Relaxed surfaces of Nb3Li5N20V2Al10 (P21)

Miller indices refer to the conventional cell with roughly a = 6.4 Å, b = 5.0 Å, c = 28.1 Å, beta = 96.5°. A slab's termination, or an adsorbate's site, needn't be the most stable one. Unless it was free, the lattice is the bulk crystal's, which may come from another functional.

A (101) slab (40 Al, 20 Li, 80 N, 12 Nb and 8 V atoms), relaxed in r2SCAN:
160
Lattice="4.986 0 0 0 29.4869 0 0 0 26.9266" pbc="T T F"
N 0.8 23.085 7.149
V 2.543 22.963 7.284
N 0.58 8.92 7.575
Al 2.334 8.834 7.839
N 0.538 26.288 7.853
Li 2.536 26.338 7.85
Li 0.053 21.418 8.052
N 2.951 21.554 8.118
N 3.123 24.4 8.145
N 3.098 7.211 8.164
N 0.499 0.16 8.346
Al 4.886 7.432 8.294
N 0.579 11.969 8.268
Nb 0.115 24.534 8.34
Li 2.51 0.222 8.451
Al 2.331 11.928 8.459
N 3.068 10.273 8.738
Al 4.974 10.298 8.694
N 0.463 3.45 8.945
N 0.579 15.036 8.865
Nb 0.058 27.921 8.933
Li 2.462 3.591 9.068
Al 2.33 14.993 9.068
N 3.098 27.818 9.096
Al 4.978 13.358 9.308
N 3.073 13.338 9.376
N 0.578 18.131 9.423
Nb 0.05 1.797 9.494
Al 2.334 18.084 9.631
N 3.028 1.734 9.705
V 2.48 6.804 9.873
N 0.678 6.932 9.87
N 3.072 16.428 9.943
Al 4.976 16.445 9.876
Al 2.479 21.178 9.878
N 0.594 21.177 9.981
Li 0.094 4.924 10.233
N 0.481 24.121 10.212
N 2.964 5.213 10.402
Li 2.621 24.302 10.369
N 0.552 9.895 10.544
N 3.068 19.501 10.516
Al 4.963 19.48 10.506
Al 2.448 9.878 10.57
N 0.612 27.605 10.776
N 3.088 8.158 10.944
V 4.983 22.556 10.987
Nb 2.537 27.58 10.958
N 3.196 22.446 11.064
Al 4.984 8.171 11.164
N 0.553 12.994 11.151
Al 2.448 12.978 11.191
N 0.6 1.482 11.413
Nb 2.494 1.418 11.509
Li 0.094 25.731 11.515
N 3.052 11.258 11.716
Al 4.967 11.275 11.7
N 0.553 16.106 11.728
N 2.997 25.804 11.71
Al 2.449 16.104 11.764
N 2.966 29.069 12.071
Li 0.083 29.095 12.183
Nb 2.542 4.699 12.268
N 3.049 14.394 12.282
Al 4.961 14.393 12.276
N 0.557 19.199 12.312
Al 2.456 19.235 12.32
N 0.605 4.891 12.389
N 2.986 2.916 12.72
N 0.609 22.235 12.669
Al 2.498 22.326 12.817
Li 0.078 2.864 12.853
N 3.048 17.51 12.865
Al 4.957 17.498 12.859
Li 2.532 7.823 12.975
N 0.429 7.856 12.953
Al 4.957 20.618 13.411
V 2.512 25.449 13.391
N 0.735 25.576 13.418
N 3.228 6.005 13.508
V 0.019 6.132 13.536
N 0.565 10.964 13.473
Al 2.464 10.963 13.515
N 3.058 20.618 13.454
N 2.922 23.725 13.974
Li 0.039 23.759 13.951
Al 0.005 9.255 14.109
N 0.555 14.072 14.062
Al 2.464 14.083 14.067
Li 2.571 28.717 14.074
N 0.493 28.666 14.206
N 3.102 9.347 14.258
N 3.098 26.69 14.538
Al 4.949 12.347 14.607
N 3.05 12.382 14.615
N 0.556 17.188 14.644
Li 2.576 2.486 14.744
Al 2.468 17.188 14.651
Nb 0.049 26.882 14.659
N 0.473 2.512 14.855
N 0.504 5.778 15.217
N 3.046 15.475 15.199
Al 4.942 15.477 15.163
N 0.559 20.323 15.21
Al 2.474 20.306 15.227
Nb 0.001 0.676 15.417
Li 2.587 5.851 15.411
N 3.093 0.613 15.513
Al 4.941 18.603 15.736
N 3.046 18.587 15.776
Al 2.491 23.41 15.763
V 2.49 9.026 15.939
N 0.703 9.135 15.863
Nb 0.044 4.002 15.969
N 0.595 23.423 15.983
N 3.105 3.976 16.151
N 0.575 12.08 16.411
Al 2.47 12.101 16.42
N 3.045 21.687 16.383
Al 4.941 21.703 16.356
N 0.471 26.369 16.525
Li 0.128 7.279 16.558
N 2.974 7.46 16.715
Li 2.587 26.658 16.693
N 3.087 10.405 16.946
Al 4.972 10.404 17.049
N 0.579 15.153 16.984
Al 2.483 15.136 17.051
N 3.171 24.649 17.057
V 4.973 24.777 17.053
N 0.535 0.361 17.222
Al 4.827 13.497 17.295
Nb 2.543 0.297 17.433
N 3.071 13.45 17.504
N 0.58 18.243 17.551
Al 2.485 18.224 17.618
N 0.605 3.763 17.831
Al 4.823 16.588 17.858
Li 4.955 27.99 17.859
Nb 2.551 3.661 17.993
N 2.956 28.132 17.982
N 3.072 16.545 18.062
N 0.575 21.308 18.189
Al 2.481 21.284 18.232
Li 0.017 1.873 18.476
Al 4.823 19.653 18.467
N 2.992 1.934 18.58
Nb 2.608 7.047 18.587
Al 2.393 24.15 18.632
N 3.072 19.613 18.659
N 0.63 7.182 18.781
N 0.458 10.027 18.808
N 0.605 24.37 18.762
Li 2.546 10.164 18.875
Li 0.043 5.243 19.076
N 3.031 5.293 19.074
Al 4.827 22.747 19.087
N 3.073 22.662 19.352
V 0.05 8.618 19.642
N 3.293 8.496 19.778

A (001) slab (20 Al, 10 Li, 40 N, 6 Nb and 4 V atoms), relaxed in r2SCAN with the first 48 atoms held:
80
Lattice="4.986 0 0 0 6.369 0 0 0 40.7627" pbc="T T F"
N 3.056 0.057 12.921
Al 4.96 0.085 12.927
Al 4.962 3.243 12.93
N 3.059 3.269 12.928
N 0.56 1.663 13.817
Al 2.465 1.662 13.788
N 0.562 4.849 13.772
Al 2.469 4.849 13.795
N 3.051 1.663 15.594
Al 4.959 1.663 15.601
N 3.052 4.849 15.594
Al 4.96 4.849 15.583
N 0.558 0.067 16.459
Al 2.466 0.07 16.463
N 0.558 3.26 16.457
Al 2.466 3.257 16.462
N 3.051 0.067 18.263
Al 4.959 0.07 18.258
N 3.051 3.26 18.261
Al 4.959 3.258 18.257
N 0.558 1.665 19.126
Al 2.466 1.664 19.119
N 0.559 4.848 19.126
Al 2.467 4.848 19.137
N 3.053 1.664 20.903
Al 4.958 1.665 20.932
N 3.055 4.847 20.948
Al 4.962 4.848 20.925
N 0.566 0.059 21.792
Al 2.469 0.085 21.79
Al 2.467 3.242 21.793
N 0.563 3.27 21.8
Al 0.005 0.068 23.6
N 3.1 0.209 23.565
N 3.093 3.11 23.567
Al 0.003 3.262 23.613
N 0.704 1.66 24.335
V 2.494 1.657 24.453
Li 2.534 4.865 24.531
N 0.422 4.86 24.55
N 2.984 1.673 26.201
Li 0.084 1.563 26.284
V 0.013 4.815 26.345
N 3.218 4.75 26.442
N 0.589 3.334 27.179
Li 2.551 0.03 27.279
Nb 2.532 3.189 27.295
N 0.497 6.224 27.33
N 3.191 0.039 7.353
Nb 0.07 0.183 7.355
N 2.954 3.501 7.604
Li 4.896 3.336 7.722
N 0.671 5.031 8.178
V 2.564 4.902 8.335
Li 2.611 1.744 8.396
N 0.5 1.619 8.507
Li 0.038 4.859 10.168
N 2.901 4.851 10.18
V 0.005 1.66 10.277
N 3.209 1.66 10.388
Al 2.498 0.06 11.109
N 0.607 3.111 11.142
Al 2.514 3.271 11.103
N 0.602 0.217 11.161
N 2.981 3.104 29.204
Li 0.057 3.193 29.248
N 3.065 0.042 29.332
Nb 0.024 6.263 29.252
N 0.58 1.489 30.193
Nb 2.505 1.611 30.279
Li 2.535 4.742 30.328
N 0.47 4.799 30.382
N 2.972 1.656 32.214
Li 0.084 1.753 32.286
Nb 0.093 4.89 32.355
N 3.015 5.069 32.46
Li 2.414 3.331 33.106
N 0.47 3.398 33.217
Nb 2.539 0.243 33.373
N 0.673 0.129 33.455

A (10-3) slab (40 Al, 20 Li, 80 N, 12 Nb and 8 V atoms), relaxed in r2SCAN with the first 80 atoms held:
160
Lattice="4.986 0 0 0 32.007 0 0 0 24.3614" pbc="T T F"
N 3.082 20.66 10.027
N 3.197 17.36 10.081
V 0.001 17.461 10.142
N 3.059 14.358 10.221
Al 4.962 14.37 10.197
Nb 0.039 20.689 10.21
N 3.051 8.155 10.347
N 3.052 11.26 10.281
Al 4.96 11.27 10.287
Nb 0.021 27.564 10.31
N 3.093 2.041 10.379
Al 4.958 5.045 10.421
N 3.053 5.071 10.435
Al 4.959 8.158 10.351
Li 0.051 24.081 10.384
N 2.968 24.143 10.367
N 3.073 27.419 10.39
N 3.218 30.738 10.388
Al 0.003 1.925 10.489
V 0.013 30.79 10.492
N 0.607 15.975 10.964
N 0.491 18.99 10.99
Al 2.498 15.936 11.104
Li 2.577 19.009 11.126
N 0.558 9.725 11.236
Al 2.466 9.72 11.236
N 0.562 12.845 11.18
Al 2.469 12.825 11.168
N 0.492 22.294 11.231
Li 2.543 22.35 11.183
N 0.575 25.968 11.233
N 0.497 29.238 11.233
N 0.558 6.617 11.311
Al 2.466 6.623 11.314
Nb 2.51 25.812 11.288
N 0.422 0.322 11.417
Li 2.534 0.336 11.43
N 0.563 3.499 11.39
Al 2.467 3.519 11.369
Li 2.551 29.196 11.411
Li 0.041 15.971 12.931
N 2.915 15.985 12.944
Al 4.959 9.684 13.048
N 3.056 12.808 12.972
Al 4.96 12.788 12.993
Li 0.058 19.118 12.951
N 3.051 6.583 13.125
Al 4.959 6.588 13.125
N 3.051 9.69 13.05
N 2.99 19.076 13.128
N 3.068 22.347 13.128
Nb 0.017 22.503 13.074
N 2.985 26.02 13.131
N 3.055 3.463 13.182
Al 4.962 3.482 13.193
Li 0.05 25.965 13.179
Li 0.084 29.306 13.235
Al 0.005 0.371 13.257
N 3.1 0.332 13.397
N 2.984 29.325 13.372
N 0.56 11.236 13.927
Al 2.465 11.262 13.94
Al 2.496 14.382 13.873
V 2.506 17.525 13.869
Al 2.466 8.15 14.01
N 0.558 8.152 14.014
N 0.6 14.267 13.982
N 0.725 17.577 13.973
N 0.58 20.895 13.972
N 0.475 24.172 13.994
Li 2.544 24.234 13.977
N 0.566 1.949 14.141
N 0.559 5.048 14.08
Al 2.467 5.038 14.075
Nb 2.514 20.75 14.052
Al 2.469 1.938 14.164
Nb 2.532 27.626 14.151
V 2.494 30.853 14.219
N 0.589 27.655 14.335
N 0.704 30.954 14.28
N 3.191 25.64 7.353
Nb 0.072 25.824 7.36
N 3.069 15.937 7.492
Li 4.962 19.147 7.499
Li 0.037 22.397 7.548
N 2.974 29.345 7.519
N 3.074 12.791 7.605
N 2.938 19.215 7.569
N 3.026 22.4 7.631
Li 4.945 29.271 7.638
N 3.077 6.57 7.736
N 3.079 9.675 7.671
Al 4.822 15.916 7.747
Li 0.015 0.424 7.794
N 3.017 0.572 7.77
N 3.104 3.494 7.788
Al 4.825 12.785 7.776
Al 4.826 6.59 7.919
Al 4.828 9.685 7.86
Al 4.871 3.48 8.017
N 0.625 24.257 8.246
Al 2.492 14.384 8.322
Al 2.504 17.521 8.268
V 2.511 20.695 8.314
Li 2.618 27.594 8.258
Al 2.496 11.252 8.408
N 0.585 14.342 8.365
N 0.607 17.43 8.403
N 0.698 20.775 8.41
Nb 2.62 24.035 8.431
N 0.457 27.332 8.385
N 0.592 8.143 8.524
Al 2.496 8.144 8.478
N 0.59 11.245 8.459
Nb 2.552 30.774 8.532
V 2.507 1.969 8.635
N 0.592 5.063 8.592
Al 2.492 5.067 8.584
N 0.674 2.04 8.716
N 0.56 30.813 8.787
N 3.167 14.268 15.645
N 3.053 17.502 15.574
V 0.014 14.339 15.727
N 3.085 8.164 15.837
N 3.085 11.245 15.77
Al 4.985 11.241 15.777
Nb 0.059 17.54 15.829
N 3.083 5.062 15.902
Al 0.003 8.163 15.884
Nb 0.127 24.279 15.93
Al 4.985 1.923 16.04
N 3.078 1.965 15.997
Al 0.003 5.055 15.953
N 2.95 20.983 15.977
N 3.191 27.539 15.951
V 0.018 27.62 16.047
N 3.1 30.885 15.958
Li 0.125 20.721 16.103
N 3.118 24.058 16.116
Al 0.011 30.794 16.094
Al 2.378 12.828 16.345
Al 2.333 9.717 16.442
Al 2.335 6.622 16.501
Al 2.329 0.391 16.615
Al 2.332 3.523 16.586
N 0.584 9.738 16.626
N 0.611 12.814 16.573
N 0.524 15.735 16.591
Li 2.508 15.883 16.567
N 0.586 6.632 16.691
Li 2.452 19.043 16.724
N 0.534 25.914 16.731
N 0.581 3.517 16.757
N 0.481 18.969 16.843
Li 2.53 25.917 16.814
N 0.445 29.099 16.793
N 0.576 0.371 16.869
Li 2.469 29.167 16.862
Nb 2.565 22.49 17.001
N 0.698 22.674 17.008

A (10-2) slab (40 Al, 20 Li, 80 N, 12 Nb and 8 V atoms), relaxed in r2SCAN with the first 69 atoms held:
160
Lattice="4.986 0 0 0 29.3941 0 0 0 28.4895" pbc="T T F"
N 0.422 4.823 11.626
Li 2.534 4.839 11.636
N 0.497 1.753 12.028
N 0.56 16.014 12.033
Al 2.465 16.043 12.042
N 3.051 11.293 12.123
Al 4.959 11.298 12.122
N 2.968 25.98 12.138
Li 2.551 1.745 12.21
Li 0.051 25.922 12.166
N 3.082 22.495 12.46
Nb 0.039 22.558 12.635
N 0.575 27.935 12.645
N 0.558 13.002 12.701
Al 2.466 12.999 12.697
Nb 2.51 27.792 12.727
N 3.055 8.24 12.767
Al 4.962 8.261 12.775
N 3.197 19.264 13.136
V 0.001 19.375 13.177
Al 2.467 9.955 13.347
N 0.492 24.327 13.334
Li 2.543 24.372 13.277
Al 0.005 5.218 13.424
N 0.559 9.966 13.35
N 3.1 5.206 13.569
N 0.491 21.036 13.721
N 3.059 16.343 13.839
Al 4.962 16.35 13.814
Li 2.577 21.081 13.852
Li 0.084 2.196 13.981
N 0.566 6.934 13.994
Al 2.469 6.927 14.019
N 2.984 2.241 14.112
N 0.607 18.071 14.264
Al 2.498 18.059 14.409
N 3.052 13.311 14.482
Al 4.96 13.322 14.486
N 2.985 28.344 14.498
Li 0.05 28.299 14.556
V 2.494 3.902 14.656
N 0.704 4.013 14.697
N 3.051 10.275 15.132
Al 4.959 10.278 15.136
N 0.562 15.037 15.066
Al 2.469 15.016 15.058
Nb 0.017 24.879 15.105
Nb 2.532 0.719 15.198
N 3.068 24.736 15.188
N 0.589 0.782 15.372
Li 0.058 21.532 15.623
N 0.558 11.984 15.709
Al 2.466 11.979 15.71
N 0.475 26.692 15.695
Li 2.544 26.749 15.666
Al 4.958 7.234 15.791
N 3.053 7.263 15.799
N 2.99 21.524 15.805
Li 0.041 18.438 16.197
N 2.915 18.454 16.207
N 3.093 4.276 16.317
N 0.58 23.47 16.29
Al 0.003 4.183 16.446
N 0.558 8.946 16.369
Al 2.466 8.952 16.37
Nb 2.514 23.342 16.396
N 3.056 15.339 16.832
V 2.506 20.14 16.825
Al 4.96 15.324 16.857
N 3.102 7.313 7.418
Al 4.877 7.407 7.7
N 2.993 4.38 7.929
Li 0.001 4.27 7.976
N 0.589 9.011 8.058
Al 2.349 8.773 8.205
N 2.945 1.173 8.326
Li 4.924 1.106 8.473
V 2.487 5.918 8.515
N 0.664 6.024 8.605
N 3.194 26.899 8.898
Nb 0.074 27.088 8.877
Nb 2.533 2.765 9.04
N 3.089 12.287 9.193
N 0.535 2.856 9.28
Al 4.858 12.374 9.396
Li 2.617 28.982 9.419
N 0.449 28.768 9.591
Li 0.038 23.746 9.699
N 3.067 9.277 9.818
Al 4.962 9.288 9.796
N 0.597 13.97 9.753
N 3.026 23.761 9.782
Al 2.366 13.785 9.871
N 0.628 25.709 10.035
N 3.093 6.308 10.205
Al 2.471 10.971 10.337
Li 4.958 20.54 10.26
N 2.934 20.614 10.319
Nb 2.621 25.519 10.256
Al 4.982 6.18 10.411
N 0.576 10.959 10.37
V 2.51 22.21 10.771
N 0.698 22.31 10.85
N 3.223 3.053 10.886
N 3.054 17.365 10.873
V 4.958 3.139 10.951
N 0.561 7.912 11.008
Al 2.463 7.895 11.003
Al 4.815 17.409 11.108
Al 2.495 19.08 11.322
N 3.061 14.336 11.499
Al 4.958 14.344 11.457
N 0.597 19.025 11.471
N 3.084 29.186 11.515
Nb 0.025 29.365 11.451
N 0.759 20.219 16.905
N 3.196 0.985 16.982
N 0.577 5.883 17.018
Al 2.475 5.887 17.004
V 0.02 1.085 17.058
Al 2.483 17.09 17.396
N 0.445 2.691 17.503
N 3.052 12.29 17.476
Al 4.955 12.306 17.461
Li 2.486 2.773 17.575
N 0.606 16.948 17.585
Nb 0.128 27.172 17.573
N 3.121 26.987 17.798
Al 2.455 13.989 18.001
N 0.535 28.932 18.048
N 3.066 9.275 18.133
N 0.557 13.982 18.064
Li 2.533 28.948 18.136
Al 4.961 9.27 18.159
N 2.949 23.938 18.244
Li 0.127 23.703 18.416
N 3.062 20.437 18.504
Al 4.854 6.459 18.623
N 3.089 6.248 18.721
Al 2.463 10.94 18.712
N 0.569 10.966 18.676
Nb 0.067 20.523 18.742
N 0.7 25.798 18.934
Nb 2.567 25.614 18.962
Al 2.361 7.844 19.079
N 3.16 17.276 19.173
N 0.595 7.952 19.303
V 0.002 17.36 19.267
Li 2.459 22.167 19.342
N 0.483 22.116 19.471
N 3.067 14.313 19.847
N 0.518 18.903 19.841
Li 2.509 19.034 19.791
Al 4.969 14.34 19.886
Al 2.366 15.972 20.109
Al 4.85 11.509 20.296
N 3.086 11.296 20.417
N 0.602 16.021 20.385
Al 2.344 12.877 20.779
N 0.587 12.988 20.996

A (102) slab (40 Al, 20 Li, 80 N, 12 Nb and 8 V atoms), relaxed in r2SCAN with the first 68 atoms held:
160
Lattice="4.986 0 0 0 32.1489 0 0 0 26.9021" pbc="T T F"
N 3.1 9.973 11.144
N 3.051 16.091 11.136
Al 4.959 16.094 11.132
Li 0.051 0.004 11.216
N 2.968 0.021 11.154
N 3.052 19.196 11.179
Al 4.96 19.206 11.173
N 3.056 22.3 11.209
Al 4.96 22.308 11.237
N 3.197 25.3 11.337
V 0.001 25.404 11.281
Li 0.058 28.665 11.278
N 2.99 28.797 11.404
N 0.497 6.535 12.719
Li 2.551 6.666 12.845
V 2.494 9.927 12.842
N 0.704 10.031 12.785
Li 2.544 3.178 12.907
N 0.563 13.032 12.913
Al 2.467 13.024 12.885
N 0.559 16.136 12.943
Al 2.467 16.126 12.949
N 0.475 3.162 12.969
N 0.558 19.24 12.987
Al 2.466 19.237 12.991
N 0.56 22.326 13.049
Al 2.465 22.351 13.033
N 0.607 25.359 12.979
Al 2.498 25.46 13.083
V 2.506 28.648 13.117
N 0.725 28.765 13.125
Li 2.543 31.963 13.113
N 0.492 31.977 13.185
Nb 0.021 4.89 13.693
Li 0.084 8.294 13.676
N 2.984 8.421 13.729
N 3.093 11.421 13.657
Al 0.003 11.457 13.812
Al 4.962 14.578 13.842
Nb 0.017 1.522 13.94
N 3.073 4.885 13.858
N 3.055 14.558 13.853
N 3.051 17.678 13.888
Al 4.959 17.683 13.888
N 3.051 20.786 13.936
Al 4.959 20.781 13.94
N 3.059 23.898 13.995
Al 4.962 23.884 13.973
Li 0.041 27.052 13.98
N 2.915 27.07 13.975
N 3.082 30.11 13.983
N 3.068 1.489 14.102
Nb 0.039 30.283 14.051
N 0.575 4.876 15.537
Nb 2.532 8.232 15.589
N 0.566 14.616 15.644
Nb 2.51 4.844 15.699
N 0.589 8.405 15.656
N 0.422 11.444 15.665
Li 2.534 11.462 15.659
Al 2.469 14.631 15.666
N 0.558 17.728 15.703
Al 2.466 17.734 15.699
N 0.58 1.48 15.781
N 0.558 20.837 15.751
Al 2.466 20.832 15.751
Al 2.469 23.937 15.797
N 0.562 23.956 15.786
N 0.514 31.961 7.326
N 0.757 25.356 7.421
Li 2.542 31.937 7.393
V 2.525 25.234 7.557
N 0.536 28.64 7.579
Li 2.533 28.593 7.577
Nb 0.049 1.484 8.058
N 3.136 1.538 8.199
N 3.131 26.801 8.213
Nb 0.051 30.324 8.335
Nb 0.088 26.919 8.365
Li 0.029 23.796 8.512
N 3.099 30.31 8.519
N 2.942 23.951 8.559
N 0.617 1.606 9.866
Nb 2.559 4.961 9.929
N 0.719 5.138 9.974
Nb 2.563 1.6 10.079
N 0.568 11.443 10.177
N 0.616 30.399 10.185
N 0.554 14.576 10.287
N 0.469 26.849 10.266
Li 2.622 27.015 10.345
N 0.449 8.19 10.384
Li 2.467 8.249 10.37
N 0.549 17.674 10.361
N 0.555 20.797 10.386
Al 2.474 23.866 10.35
Nb 2.539 30.414 10.395
Al 2.317 11.462 10.453
Al 2.303 14.567 10.452
Al 2.299 17.65 10.529
N 0.591 23.912 10.469
Al 2.313 20.763 10.564
N 3 3.307 10.825
N 3.215 6.442 10.821
Li 0.119 3.337 10.994
V 0.091 6.65 10.982
Al 0.001 9.906 11.018
N 3.068 13.029 11.049
Al 4.973 12.992 11.021
Al 2.487 27.083 15.799
N 0.485 30.125 15.949
Nb 2.556 1.505 16.034
N 0.591 27.141 15.994
Li 2.59 30.448 16.091
N 2.993 6.549 16.438
Li 0.018 6.651 16.502
Al 4.942 16.137 16.528
N 3.178 9.734 16.576
V 0.008 9.862 16.59
Al 4.978 12.997 16.56
N 3.053 16.19 16.565
N 3.048 19.279 16.605
Al 4.935 19.258 16.578
Al 4.935 22.375 16.621
Li 0.008 3.255 16.671
N 2.996 3.301 16.746
N 3.109 13.182 16.654
N 3.048 22.382 16.653
N 3.044 25.509 16.69
Al 4.939 25.51 16.673
N 3.172 28.549 16.818
V 4.973 28.669 16.791
Li 4.985 32.027 16.884
N 3.008 32.145 16.956
N 0.525 9.865 18.184
N 0.656 13.127 18.335
Li 2.533 10.017 18.443
V 2.509 13.071 18.415
N 0.584 16.168 18.377
Al 2.483 16.166 18.427
N 0.581 19.26 18.416
Al 2.482 19.252 18.486
N 0.58 22.367 18.461
Al 2.482 22.355 18.53
N 0.573 25.48 18.54
Al 2.395 28.358 18.464
N 0.604 28.591 18.537
Al 2.478 25.461 18.589
Al 4.86 14.585 19
Al 4.819 17.693 19.03
Al 4.819 20.794 19.07
Al 4.822 23.901 19.126
Li 0.062 11.431 19.244
N 3.067 11.728 19.217
N 3.071 17.703 19.232
Al 4.827 27.053 19.167
N 3.103 14.635 19.256
N 3.071 20.802 19.27
N 3.071 23.908 19.313
N 3.072 27.025 19.434
